Relaxed structures from a DFT study of these cases, among others:
- the (10-11) surface of Ni2Al3 (P-3m1)
- the (10-10) surface of Ni2Al3 (P-3m1)
- the (01-11) surface of Ni2Al3 (P-3m1)
- the (0001) surface of Ni2Al3 (P-3m1)
- the (11-20) surface of Ni2Al3 (P-3m1)
- the (11-21) surface of Ni2Al3 (P-3m1)
- the (02-21) surface of Ni2Al3 (P-3m1)
- the (01-12) surface of Ni2Al3 (P-3m1)

They can include metastable forms and reference structures, such as a clean host or a free molecule. Learned potentials proposed many of the starting structures, and made any amorphous part.

A slab (11 Al and 6 Ni atoms), relaxed in rev-vdW-DF2 with the first 3 atoms held:
17
Lattice="4.0233 0 0 -2.0116 3.4843 0 0 0 30" pbc="T T F"
Ni 0 2.323 13.344
Al 0 0 14.066
Ni 2.012 1.161 14.788
Al 0.002 2.324 6.029
Al 2.013 1.162 7.464
Ni 0.002 2.324 8.451
Al 0.001 0.001 9.19
Ni 2.013 1.162 9.909
Al 0.001 2.323 10.903
Al 2.012 1.162 12.352
Al -0.001 2.323 15.78
Al 2.01 1.161 17.229
Ni -0.002 2.322 18.223
Al 2.01 3.484 18.942
Ni 2.01 1.16 19.681
Al -0.002 2.322 20.668
Al 2.01 1.161 22.103

A slab (9 Al and 6 Ni atoms), relaxed in rev-vdW-DF2 with the first 3 atoms held:
15
Lattice="4.0233 0 0 -2.0116 3.4843 0 0 0 27" pbc="T T F"
Ni 0 2.323 11.898
Al 0 0 12.62
Ni 2.012 1.161 13.341
Al 2.012 1.161 6.045
Ni 0.001 2.322 6.964
Al -2.012 3.483 7.677
Ni 2.011 1.16 8.479
Al 0 2.322 9.425
Al 2.012 1.161 10.898
Al 0 2.322 14.342
Al 2.012 1.161 15.814
Ni 0.001 2.323 16.76
Al -2.011 3.484 17.563
Ni 2.011 1.161 18.276
Al 0 2.322 19.195

A slab (10 Al and 8 Ni atoms), relaxed in rev-vdW-DF2 with the first 2 atoms held:
18
Lattice="4.0233 0 0 -2.0116 3.4843 0 0 0 30" pbc="T T F"
Al 0 2.323 13.341
Al 2.012 1.161 14.788
Ni -0.007 2.321 6.152
Al 2.005 3.483 6.618
Ni 2.005 1.16 7.406
Al -0.005 2.322 8.466
Al 2.008 1.161 9.876
Ni -0.003 2.322 10.898
Al 2.01 3.484 11.608
Ni 2.01 1.161 12.338
Ni 0.002 2.321 15.791
Al -2.01 3.482 16.521
Ni 2.015 1.159 17.231
Al 0.004 2.319 18.252
Al 2.018 1.155 19.663
Ni 0.008 2.314 20.723
Al -2.004 3.475 21.511
Ni 2.02 1.152 21.977

A slab (10 Al and 6 Ni atoms), relaxed in rev-vdW-DF2 with the first 2 atoms held:
16
Lattice="4.0233 0 0 -2.0116 3.4843 0 0 0 28" pbc="T T F"
Al 0 2.323 12.62
Al 2.012 1.161 14.066
Al 2.009 3.483 6.185
Ni 2.009 1.16 6.817
Al -0.003 2.322 7.665
Al 2.01 1.161 9.185
Ni -0.002 2.323 10.172
Al 4.022 0 10.902
Ni 2.011 1.162 11.623
Ni -0.001 2.322 15.063
Al 4.022 0 15.784
Ni 2.01 1.161 16.514
Al -0.002 2.322 17.501
Al 2.009 1.161 19.021
Ni -0.003 2.323 19.869
Al 4.02 0 20.501

A slab (8 Al and 6 Ni atoms), relaxed in rev-vdW-DF2 with the first 2 atoms held:
14
Lattice="4.0233 0 0 -2.0116 3.4843 0 0 0 27" pbc="T T F"
Al 0 2.323 11.898
Al 2.012 1.161 13.344
Ni 2.012 1.162 6.167
Al 0 2.323 6.926
Al 2.012 1.162 8.479
Ni 0 2.323 9.446
Al 0 0 10.183
Ni 2.012 1.162 10.911
Ni 0 2.323 14.331
Al 0 0 15.06
Ni 2.012 1.161 15.796
Al 0 2.323 16.764
Al 2.012 1.161 18.316
Ni 0.001 2.323 19.075

A slab (12 Al and 8 Ni atoms), relaxed in rev-vdW-DF2 with the first 4 atoms held:
20
Lattice="4.0233 0 0 0 4.8953 0 0 0 26" pbc="T T F"
Ni 2.012 0.722 11.807
Al 2.012 3.171 11.807
Al 0 1.724 12.969
Ni 0 4.173 12.969
Al 0.001 1.752 6.076
Ni 0.001 4.155 6.099
Al 2.012 4.758 7.104
Ni 0 0.722 8.326
Al 0 3.173 8.371
Al 2.012 1.708 9.465
Ni 2.011 4.168 9.486
Al 0 0.002 10.648
Al 2.012 4.893 14.127
Ni 0.001 0.727 15.29
Al 0.001 3.187 15.31
Al 2.012 1.722 16.404
Ni 2.012 4.172 16.449
Al 0 0.136 17.672
Ni 2.012 0.739 18.676
Al 2.011 3.142 18.699

A slab (13 Al and 8 Ni atoms), relaxed in rev-vdW-DF2 with the first 5 atoms held:
21
Lattice="4.0233 0 0 0 4.8953 0 0 0 27" pbc="T T F"
Al 2.012 1.724 11.807
Ni 2.012 4.173 11.807
Al 0 0 12.969
Ni 2.012 0.722 14.13
Al 2.012 3.171 14.13
Al 0 0.355 6.037
Ni 2.011 0.704 7.135
Al 2.011 3.14 7.165
Ni 4.023 4.168 8.281
Al 0 1.736 8.396
Al 2.011 4.885 9.467
Ni 0 0.727 10.659
Al 0 3.185 10.653
Al 0 1.71 15.284
Ni 0 4.168 15.278
Al 2.012 0.01 16.47
Al 0 3.159 17.541
Ni 0 0.727 17.656
Al 2.011 1.755 18.771
Ni 2.011 4.191 18.802
Al 0 4.54 19.899

A slab (14 Al and 10 Ni atoms), relaxed in rev-vdW-DF2 with the first 4 atoms held:
24
Lattice="4.0233 0 0 0 4.8953 0 0 0 29" pbc="T T F"
Ni 0 0.722 12.969
Al 0 3.171 12.969
Al 2.012 1.724 14.13
Ni 2.012 4.173 14.13
Ni 0 0.741 6.145
Al 0 3.19 6.13
Al 2.012 1.699 7.089
Ni 2.012 4.173 7.112
Al 0 0.019 8.353
Al 2.012 3.172 9.433
Ni 2.012 0.735 9.488
Al 0 1.738 10.646
Ni 0 4.177 10.647
Al 2.012 4.887 11.801
Al 0 0.007 15.298
Ni 2.012 0.717 16.451
Al 2.012 3.156 16.453
Ni 0 4.158 17.611
Al 0.001 1.721 17.666
Al 2.012 4.873 18.746
Ni 0.001 0.719 19.987
Al 0.001 3.192 20.01
Al 2.012 1.702 20.968
Ni 2.012 4.15 20.953

A slab (14 Al and 8 Ni atoms), relaxed in rev-vdW-DF2 with the first 4 atoms held:
22
Lattice="4.0233 0 0 -2.0116 6.0086 0 0 0 26" pbc="T T F"
Ni 0 3.493 11.312
Al 2.012 4.983 11.677
Al 0 1.5 12.731
Ni 2.012 2.99 13.096
Al 2.013 0.943 6.107
Al 2.012 3.555 7.017
Ni 0 4.951 7.436
Al 0 0.099 8.031
Ni 2.012 1.456 8.464
Al 0 2.927 8.795
Al 0 5.48 9.902
Ni 0 0.969 10.286
Al 2.012 2.234 10.773
Al 0 4.249 13.635
Ni 2.011 5.514 14.122
Al 2.012 1.003 14.507
Al 2.011 3.556 15.614
Ni -0.001 5.027 15.944
Al 0 0.375 16.378
Ni 2.012 1.532 16.973
Al 0 2.928 17.391
Al 0 5.539 18.301

A slab (15 Al and 10 Ni atoms), relaxed in rev-vdW-DF2 with the first 5 atoms held:
25
Lattice="4.0233 0 0 -2.0116 6.0086 0 0 0 27" pbc="T T F"
Al 0 5.488 11.677
Ni 0 0.97 12.042
Al 2.012 2.231 12.57
Ni 0 3.493 13.097
Al 2.012 4.983 13.462
Al 0.002 1.63 6.24
Ni 2.013 2.99 6.502
Al 0.002 4.34 6.712
Ni 2.013 5.485 7.42
Al 2.013 0.933 7.811
Al 2.013 3.49 8.855
Ni 0.001 4.952 9.197
Al 0.001 0.222 9.72
Ni 2.012 1.482 10.267
Al 0 2.964 10.627
Al 0.001 1.499 14.513
Ni 2.013 2.981 14.872
Al 0.001 4.241 15.42
Ni 2.013 5.52 15.942
Al 2.013 0.973 16.284
Al 2.014 3.53 17.328
Ni 0.003 4.987 17.72
Al 0.003 0.123 18.428
Ni 2.015 1.473 18.637
Al 0.003 2.832 18.899

A slab (13 Al and 10 Ni atoms), relaxed in rev-vdW-DF2 with the first 5 atoms held:
23
Lattice="4.0233 0 0 -2.0116 6.0086 0 0 0 26" pbc="T T F"
Al 0 5.488 11.312
Ni 0 0.97 11.677
Al 2.012 2.231 12.205
Ni 0 3.493 12.733
Al 2.012 4.983 13.097
Ni 2.013 2.943 6.167
Al 0.001 4.158 6.493
Ni 2.013 5.392 7.107
Al 2.013 0.9 7.36
Al 2.012 3.456 8.503
Ni 0.001 4.959 8.86
Al 0.001 0.228 9.349
Ni 2.012 1.469 9.892
Al 0 2.963 10.269
Al 0 1.5 14.141
Ni 2.012 2.993 14.518
Al 0 4.235 15.062
Ni 2.012 5.512 15.549
Al 2.012 1.007 15.907
Al 2.012 3.562 17.05
Ni 0 5.08 17.303
Al 0.001 0.305 17.917
Ni 2.012 1.52 18.243

A slab (16 Al and 10 Ni atoms), relaxed in rev-vdW-DF2 with the first 4 atoms held:
26
Lattice="4.0233 0 0 -2.0116 6.0086 0 0 0 28" pbc="T T F"
Ni 2.012 1.472 12.205
Al 0 2.963 12.57
Al 0 5.488 13.623
Ni 0 0.97 13.988
Al 2.011 2.294 5.998
Ni 0 3.399 6.583
Al 2.011 4.912 6.87
Al 0 1.46 7.96
Ni 2.011 2.905 8.37
Al 0 4.187 8.828
Ni 2.011 5.455 9.335
Al 2.011 0.935 9.747
Al 2.012 3.467 10.79
Ni 0 4.957 11.138
Al 0 0.208 11.676
Al 2.012 2.234 14.517
Ni 0 3.494 15.055
Al 2.012 4.984 15.403
Al 0 1.507 16.446
Ni 2.012 2.996 16.858
Al 0 4.264 17.366
Ni 2.012 5.546 17.823
Al 2.012 0.983 18.233
Al 2.012 3.539 19.323
Ni 0 5.053 19.61
Al 0 0.148 20.195

A slab (14 Al and 10 Ni atoms), relaxed in rev-vdW-DF2 with the first 4 atoms held:
24
Lattice="4.0233 0 0 -2.0116 6.0086 0 0 0 27" pbc="T T F"
Ni 2.012 1.472 11.677
Al 0 2.963 12.042
Al 0 5.488 13.096
Ni 0 0.97 13.461
Ni 0 3.48 6.154
Al 2.012 4.826 6.348
Al -0.001 1.454 7.423
Ni 2.011 2.868 7.779
Al 0 4.179 8.351
Ni 2.011 5.467 8.822
Al 2.011 0.924 9.208
Al 2.011 3.457 10.234
Ni 0 4.956 10.635
Al 0 0.202 11.147
Al 2.012 2.24 13.991
Ni 0 3.495 14.503
Al 2.012 4.994 14.904
Al 0 1.518 15.93
Ni 2.012 2.984 16.315
Al 0 4.272 16.787
Ni 2.012 5.583 17.359
Al 2.012 0.988 17.716
Al 2.011 3.626 18.79
Ni 0 4.971 18.984

A slab (15 Al and 12 Ni atoms), relaxed in rev-vdW-DF2 with the first 5 atoms held:
27
Lattice="4.0233 0 0 -2.0116 6.0086 0 0 0 28" pbc="T T F"
Ni 2.012 3.863 11.786
Al 2.012 1.699 13.097
Al 0 3.777 13.151
Al 2.012 5.856 13.205
Ni 2.012 3.692 14.516
Ni 0 2.029 6.219
Ni 2.012 3.702 6.173
Al 2.012 5.802 7.329
Al 2.011 1.77 7.46
Al 0 3.949 7.534
Ni 0 1.724 8.867
Ni 0 5.895 8.961
Al 0 3.724 10.26
Al 2.012 5.781 10.296
Al 2.011 1.872 10.371
Ni 0 5.717 11.678
Ni 0 1.838 14.624
Al 2.012 5.683 15.931
Al 2.012 1.774 16.006
Al 0 3.831 16.042
Ni 0 1.659 17.341
Ni 0.001 5.831 17.435
Al 0.001 3.606 18.768
Al 2.013 5.785 18.842
Al 2.013 1.753 18.974
Ni 2.013 3.853 20.129
Ni 0.001 5.526 20.083

A slab (18 Al and 10 Ni atoms), relaxed in rev-vdW-DF2 with the first 4 atoms held:
28
Lattice="4.0233 0 0 -2.0116 6.0086 0 0 0 28" pbc="T T F"
Al 2.012 1.867 11.785
Ni 0 5.712 13.096
Ni 2.012 3.863 13.205
Al 2.012 1.699 14.516
Al 2.011 5.881 6.129
Al 2.011 1.616 6.151
Al 0 4.107 6.2
Ni 2.011 3.764 7.345
Ni 0 1.943 7.415
Al 2.011 5.761 8.842
Al 2.011 1.844 8.91
Al 0 3.878 8.991
Ni 0 1.737 10.262
Ni 0 5.889 10.357
Al 0 3.719 11.7
Al 2.011 5.786 11.722
Al 0 3.79 14.578
Al 2.012 5.856 14.601
Ni 2.012 3.686 15.943
Ni 0 1.83 16.039
Al 2.011 5.697 17.31
Al 2.011 1.722 17.391
Al 0 3.814 17.459
Ni 0 1.623 18.886
Ni 0 5.811 18.956
Al 2.011 1.951 20.15
Al 2.012 5.468 20.101
Al 0 3.695 20.172

A slab (21 Al and 14 Ni atoms), relaxed in rev-vdW-DF2 with the first 5 atoms held:
35
Lattice="4.8953 0 0 0 6.9685 0 0 0 26" pbc="T T F"
Al 0 0 12.035
Ni 0.722 2.323 12.035
Al 3.171 2.323 12.035
Al 1.724 4.646 12.035
Ni 4.173 4.646 12.035
Al 0.002 3.483 5.935
Al 1.734 1.124 5.989
Al 3.165 5.841 5.988
Ni 4.197 1.15 6.072
Ni 0.702 5.817 6.072
Ni 0.73 2.342 8.024
Al 3.172 2.319 7.982
Al 1.725 4.647 7.982
Ni 4.168 4.625 8.024
Al 0.001 6.968 8.027
Al 1.729 1.167 10.018
Ni 4.172 1.161 10.024
Al 0.001 3.484 10.022
Ni 0.724 5.807 10.024
Al 3.168 5.801 10.018
Ni 4.172 1.162 14.046
Al 0 3.485 14.048
Ni 0.723 5.808 14.046
Al 1.728 1.168 14.052
Al 3.167 5.802 14.052
Al 0 0.001 16.043
Ni 0.728 2.344 16.046
Ni 4.166 4.626 16.046
Al 3.171 2.321 16.088
Al 1.724 4.649 16.088
Ni 4.195 1.152 17.998
Ni 0.7 5.819 17.998
Al 1.732 1.127 18.081
Al 0 3.485 18.135
Al 3.163 5.844 18.081

A slab (21 Al and 14 Ni atoms), relaxed in rev-vdW-DF2 with the first 5 atoms held:
35
Lattice="4.0233 0 0 0 8.5161 0 0 0 26" pbc="T T F"
Ni 0 1.709 12.008
Al 2.012 5.966 12.01
Al 2.012 3.074 12.085
Al 2.012 0.182 12.161
Ni 0 4.44 12.162
Al 0 3.081 5.89
Al 0 5.895 6.012
Ni 2.012 1.736 6.109
Al 0 0.305 6.194
Ni 2.012 4.397 6.213
Al 2.012 0.257 8.003
Ni 0 4.509 8.04
Al 2.012 5.893 8.06
Ni 0 7.263 8.137
Al 2.012 3.012 8.164
Al 0 3.11 10.018
Ni 2.012 7.369 10
Al 0 0.222 10.08
Al 0 5.839 10.148
Ni 2.012 1.585 10.16
Al 0 0.31 14.023
Ni 2.012 4.564 14.011
Al 0 5.926 14.09
Al 0 3.038 14.153
Ni 2.012 7.296 14.171
Al 2.012 3.137 16.007
Ni 0 7.401 16.034
Al 2.012 0.256 16.112
Ni 0 1.639 16.131
Al 2.012 5.892 16.167
Ni 2.012 1.752 17.958
Al 0 5.843 17.977
Ni 2.012 4.413 18.062
Al 0 0.253 18.158
Al 0 3.067 18.281

A slab (21 Al and 14 Ni atoms), relaxed in rev-vdW-DF2 with the first 9 atoms held:
35
Lattice="4.0233 0 0 0 8.5161 0 0 0 27" pbc="T T F"
Al 2.012 1.718 11.494
Ni 0 5.977 11.495
Al 0 3.5 12.01
Ni 2.012 7.758 12.008
Al 2.012 5.442 12.753
Ni 2.012 3.126 13.498
Al 0 7.383 13.497
Al 2.012 0.649 14.012
Ni 0 4.906 14.011
Ni 0 7.846 6.161
Al 2.012 3.034 6.288
Al 0 5.608 6.881
Al 2.012 7.438 7.421
Ni 0 3.225 7.475
Al 0 0.809 7.972
Ni 2.012 4.948 7.989
Al 2.012 2.722 8.929
Ni 2.012 0.334 9.466
Al 0 4.59 9.512
Ni 0 2.102 10.033
Al 2.012 6.381 9.982
Al 0 8.287 10.729
Al 0 2.597 14.777
Ni 0 0.266 15.473
Al 2.012 4.503 15.524
Ni 2.012 2.033 16.041
Al 0 6.294 15.994
Al 2.012 8.162 16.577
Al 0 1.559 17.535
Ni 2.012 5.935 17.517
Ni 0 7.658 18.032
Al 2.012 3.446 18.085
Al 0 5.275 18.625
Al 2.012 7.848 19.218
Ni 0 3.038 19.345

A slab (19 Al and 12 Ni atoms), relaxed in rev-vdW-DF2 with the first 9 atoms held:
31
Lattice="4.0233 0 0 0 8.5161 0 0 0 26" pbc="T T F"
Al 2.012 1.718 10.749
Ni 0 5.977 10.75
Al 0 3.5 11.265
Ni 2.012 7.758 11.264
Al 2.012 5.442 12.008
Ni 2.012 3.126 12.753
Al 0 7.383 12.752
Al 2.012 0.649 13.268
Ni 0 4.906 13.267
Al 0 5.6 6.177
Ni 0 3.266 6.841
Al 2.012 7.375 6.805
Al 0 0.729 7.219
Ni 2.012 4.992 7.235
Al 2.012 2.643 7.895
Ni 2.012 0.328 8.712
Al 0 4.563 8.792
Ni 0 2.098 9.255
Al 2.012 6.344 9.286
Al 0 8.286 9.975
Al 0 2.598 14.042
Al 2.012 4.539 14.731
Ni 0 0.27 14.762
Al 0 6.32 15.225
Ni 2.012 2.04 15.305
Al 2.012 8.241 16.122
Al 0 1.638 16.798
Ni 2.012 5.892 16.782
Al 2.012 3.508 17.212
Ni 0 7.617 17.176
Al 0 5.283 17.84

A slab (20 Al and 14 Ni atoms), relaxed in rev-vdW-DF2 with the first 6 atoms held:
34
Lattice="4.0233 0 0 0 8.5161 0 0 0 26" pbc="T T F"
Al 0 8.293 11.265
Al 2.012 1.718 12.008
Ni 0 5.977 12.01
Al 0 3.5 12.524
Ni 2.012 7.758 12.523
Al 2.012 5.442 13.268
Al 4.021 1.635 6.071
Ni 2.011 6.085 6.112
Al 2.011 3.564 6.457
Ni 0.002 7.797 6.579
Al 0 5.444 7.178
Ni 0 3.157 7.989
Al 2.013 7.472 7.976
Ni 2.012 4.944 8.522
Al 0.001 0.683 8.561
Al 2.012 2.631 9.243
Ni 2.012 0.308 10.011
Al 0 4.579 9.987
Ni 0 2.102 10.527
Al 2.012 6.352 10.518
Ni 2.012 3.117 14.005
Al 0 7.382 14.015
Al 2.012 0.64 14.546
Ni 0 4.911 14.521
Al 0 2.588 15.29
Ni 0 0.274 16.01
Al 2.011 4.536 15.972
Ni 2.012 2.061 16.543
Al 4.023 6.262 16.557
Al 2.012 8.29 17.354
Ni 2.011 5.938 17.954
Al 0.001 1.654 18.076
Ni 0.001 7.65 18.421
Al 2.014 3.584 18.461

A slab (23 Al and 14 Ni atoms), relaxed in rev-vdW-DF2 with the first 7 atoms held:
37
Lattice="6.3364 0 0 -3.8319 5.8204 0 0 0 27" pbc="T T F"
Al 1.322 3.652 11.582
Al -1.072 4.856 12.132
Ni -0.57 2.406 12.513
Al 0.15 0.099 12.787
Ni 3.374 3.612 13.062
Al 3.877 1.162 13.443
Al 1.482 2.366 13.992
Al -2.454 5.259 6.195
Al 5.311 0.592 6.676
Ni 1.967 4.097 7.014
Al 2.615 1.764 7.127
Ni -0.477 5.292 7.468
Al 0.033 2.873 7.77
Al -2.342 3.993 8.485
Ni 4.499 1.582 8.76
Al 1.343 5.059 9.111
Ni 2.087 2.756 9.331
Al 2.591 0.342 9.708
Al 0.19 1.541 10.242
Ni -3.122 4.897 10.669
Al 3.927 2.584 10.927
Ni 4.651 0.284 11.205
Ni -1.846 5.734 14.369
Al -1.123 3.434 14.647
Ni -0.41 1.121 14.906
Al 2.613 4.476 15.332
Al 0.212 5.675 15.867
Ni 0.716 3.261 16.244
Al 1.46 0.959 16.463
Ni -1.696 4.435 16.815
Al -1.192 2.024 17.089
Al 2.77 3.144 17.804
Ni 3.279 0.725 18.107
Al 0.187 4.254 18.448
Ni 0.835 1.921 18.562
Al -2.51 5.425 18.898
Al 5.257 0.758 19.379

A slab (21 Al and 14 Ni atoms), relaxed in rev-vdW-DF2 with the first 7 atoms held:
35
Lattice="6.3364 0 0 -3.8319 5.8204 0 0 0 26" pbc="T T F"
Al 1.322 3.652 11.032
Al -1.072 4.856 11.582
Ni -0.57 2.406 11.963
Al 0.15 0.099 12.238
Ni 3.374 3.612 12.512
Al 3.877 1.162 12.893
Al 1.482 2.366 13.443
Al 5.511 0.514 6.221
Ni 1.84 4.008 6.507
Al 2.385 1.616 6.675
Ni -0.426 5.294 6.992
Al -0.045 2.89 7.302
Al -2.426 4.12 7.743
Ni 4.455 1.592 8.171
Al 1.313 5.037 8.603
Ni 2.094 2.76 8.81
Al 2.592 0.322 9.188
Al 0.188 1.527 9.698
Ni -3.128 4.901 10.102
Al 3.951 2.612 10.338
Ni 4.643 0.295 10.669
Ni -1.838 5.723 13.806
Al -1.147 3.405 14.137
Ni -0.403 1.117 14.372
Al 2.617 4.49 14.777
Al 0.213 5.696 15.287
Ni 0.711 3.258 15.665
Al 1.492 0.981 15.872
Ni -1.65 4.427 16.304
Al -1.106 1.898 16.732
Al 2.851 3.128 17.172
Ni 3.231 0.724 17.482
Al 0.42 4.402 17.799
Ni 0.965 2.01 17.968
Al -2.705 5.504 18.254

A slab (22 Al and 16 Ni atoms), relaxed in rev-vdW-DF2 with the first 8 atoms held:
38
Lattice="6.3364 0 0 -3.8319 5.8204 0 0 0 27" pbc="T T F"
Ni -3.124 4.896 11.582
Al 3.932 2.588 11.856
Ni 4.652 0.281 12.131
Al 1.322 3.652 12.512
Al -1.072 4.856 13.062
Ni -0.57 2.406 13.443
Al 0.15 0.099 13.717
Ni 3.374 3.612 13.991
Ni 3.063 0.564 6.134
Al 0.049 4.136 6.281
Ni 0.863 1.9 6.649
Al -2.597 5.282 7.015
Al 5.22 0.721 7.366
Ni 1.898 4.064 7.863
Al 2.713 1.823 8.107
Ni -0.464 5.253 8.437
Al 0.044 2.789 8.81
Al -2.349 4.005 9.366
Ni 4.491 1.564 9.714
Al 1.396 5.089 9.975
Ni 2.089 2.768 10.281
Al 2.598 0.325 10.648
Al 0.205 1.525 11.213
Al 3.877 1.162 14.36
Al 1.484 2.362 14.926
Ni -1.84 5.74 15.292
Al -1.146 3.419 15.598
Ni -0.41 1.124 15.859
Al 2.598 4.503 16.208
Al 0.205 5.719 16.764
Ni 0.713 3.255 17.136
Al 1.367 0.865 17.466
Ni -1.65 4.445 17.711
Al -1.14 1.967 18.209
Al 2.846 3.227 18.559
Ni 3.217 0.789 18.924
Al 0.198 4.372 19.293
Ni 1.017 2.125 19.44

A slab (22 Al and 14 Ni atoms), relaxed in rev-vdW-DF2 with the first 8 atoms held:
36
Lattice="6.3364 0 0 -3.8319 5.8204 0 0 0 27" pbc="T T F"
Ni -3.124 4.896 11.308
Al 3.932 2.588 11.582
Ni 4.652 0.281 11.856
Al 1.322 3.652 12.237
Al -1.072 4.856 12.787
Ni -0.57 2.406 13.168
Al 0.15 0.099 13.443
Ni 3.374 3.612 13.717
Al -0.168 4.007 6.118
Ni 0.776 1.902 6.449
Al -2.526 5.342 6.739
Al 5.295 0.665 7.242
Ni 1.878 4.068 7.551
Al 2.68 1.796 7.798
Ni -0.465 5.293 8.114
Al 0.062 2.802 8.608
Al -2.375 4.012 9.06
Ni 4.47 1.573 9.432
Al 1.396 5.084 9.706
Ni 2.093 2.769 10.018
Al 2.591 0.322 10.367
Al 0.204 1.514 10.95
Al 3.878 1.173 14.075
Al 1.491 2.366 14.658
Ni -1.843 5.739 15.006
Al -1.146 3.423 15.318
Ni -0.389 1.114 15.593
Al 2.625 4.496 15.965
Al 0.188 5.706 16.417
Ni 0.715 3.214 16.911
Al 1.401 0.891 17.227
Ni -1.628 4.44 17.474
Al -1.213 2.022 17.783
Al 2.776 3.165 18.286
Ni 3.306 0.785 18.575
Al 0.418 4.5 18.907

A slab (20 Al and 14 Ni atoms), relaxed in rev-vdW-DF2 with the first 8 atoms held:
34
Lattice="6.3364 0 0 -3.8319 5.8204 0 0 0 26" pbc="T T F"
Ni -3.124 4.896 11.033
Al 3.932 2.588 11.308
Ni 4.652 0.281 11.582
Al 1.322 3.652 11.963
Al -1.072 4.856 12.513
Ni -0.57 2.406 12.894
Al 0.15 0.099 13.168
Ni 3.374 3.612 13.443
Ni 0.783 1.935 6.219
Al -2.507 5.424 6.568
Al 5.26 0.63 6.972
Ni 1.922 4.074 7.331
Al 2.706 1.779 7.533
Ni -0.466 5.267 7.849
Al 0.014 2.864 8.251
Al -2.37 4.004 8.806
Ni 4.484 1.574 9.172
Al 1.377 5.074 9.452
Ni 2.09 2.758 9.735
Al 2.595 0.319 10.081
Al 0.199 1.526 10.643
Al 3.883 1.161 13.833
Al 1.487 2.368 14.395
Ni -1.84 5.749 14.741
Al -1.127 3.433 15.024
Ni -0.403 1.113 15.304
Al 2.62 4.503 15.67
Al 0.235 5.644 16.225
Ni 0.715 3.24 16.626
Al 1.376 0.908 16.943
Ni -1.672 4.433 17.145
Al -1.179 2.057 17.504
Al 2.757 3.084 17.908
Ni 3.298 0.752 18.257

A slab (24 Al and 18 Ni atoms), relaxed in rev-vdW-DF2 with the first 8 atoms held:
42
Lattice="4.0233 0 0 -2.0116 10.392 0 0 0 27" pbc="T T F"
Al 0 4.862 11.745
Al 2.012 1.223 11.807
Al 2.012 8.239 11.776
Ni 0 2.557 12.565
Ni 0 9.308 12.628
Al 0 0.25 13.386
Al 2.012 3.627 13.417
Al 0 7.003 13.448
Ni 0 0.181 6.175
Ni 0.001 6.968 6.229
Al 2.011 1.288 6.803
Al 2.013 8.28 6.798
Al 0 4.671 6.942
Ni 2.012 5.971 7.601
Ni 0 2.341 7.69
Al 2.012 3.663 8.437
Al 0 7.075 8.533
Al 0 0.045 8.56
Ni 2.012 1.38 9.293
Ni 2.012 8.142 9.361
Al 0 2.46 10.119
Al 2.012 5.827 10.137
Al 0 9.469 10.117
Ni 0 7.168 10.944
Ni 2.012 3.532 10.986
Ni 0 4.697 14.249
Ni 2.011 8.333 14.207
Al -0.001 2.396 15.076
Al 2.012 6.038 15.057
Al 0 9.405 15.075
Ni 2.011 3.723 15.833
Ni 0 0.093 15.9
Al 2.011 1.428 16.634
Al 0 4.79 16.66
Al 2.011 8.202 16.757
Ni 0 9.524 17.503
Ni 2.011 5.894 17.592
Al 0 7.193 18.252
Al 0 0.185 18.391
Al 2.011 3.585 18.395
Ni 2.011 1.292 19.019
Ni -0.001 4.897 18.964

A slab (27 Al and 16 Ni atoms), relaxed in rev-vdW-DF2 with the first 7 atoms held:
43
Lattice="4.0233 0 0 -2.0116 10.392 0 0 0 27" pbc="T T F"
Ni 0 7.169 11.744
Ni 2.012 3.528 11.807
Al 2.012 1.223 12.627
Al 0 4.862 12.565
Al 2.012 8.239 12.596
Ni 0 2.557 13.385
Ni 0 9.308 13.448
Al 0 2.431 6.031
Al 2.012 6.081 5.988
Al 0 9.302 6.18
Ni 0 0.184 6.855
Ni 0 6.955 6.873
Al 2.011 1.193 7.701
Al 0 4.678 7.681
Al 2.012 8.298 7.674
Ni 2.011 5.981 8.448
Ni 0 2.366 8.482
Al 2.011 3.678 9.264
Al 0 7.047 9.307
Al 0 0.068 9.362
Ni 2.012 1.391 10.127
Ni 2.011 8.143 10.171
Al 0 2.47 10.941
Al 0 9.47 10.923
Al 2.012 5.827 10.973
Al 0 0.258 14.219
Al 2.012 3.615 14.252
Al 0 7.007 14.27
Ni 2.012 8.334 15.021
Ni 0 4.694 15.065
Al 2.012 6.017 15.83
Al 0 2.407 15.929
Al 0 9.431 15.885
Ni 0 0.104 16.745
Ni 2.012 3.719 16.711
Al 2.012 1.407 17.512
Al 0 4.892 17.492
Al 2.012 8.179 17.518
Ni 2.012 5.901 18.338
Ni 0 9.521 18.32
Al 0 7.175 19.012
Al 0 0.004 19.205
Al 2.012 3.654 19.162
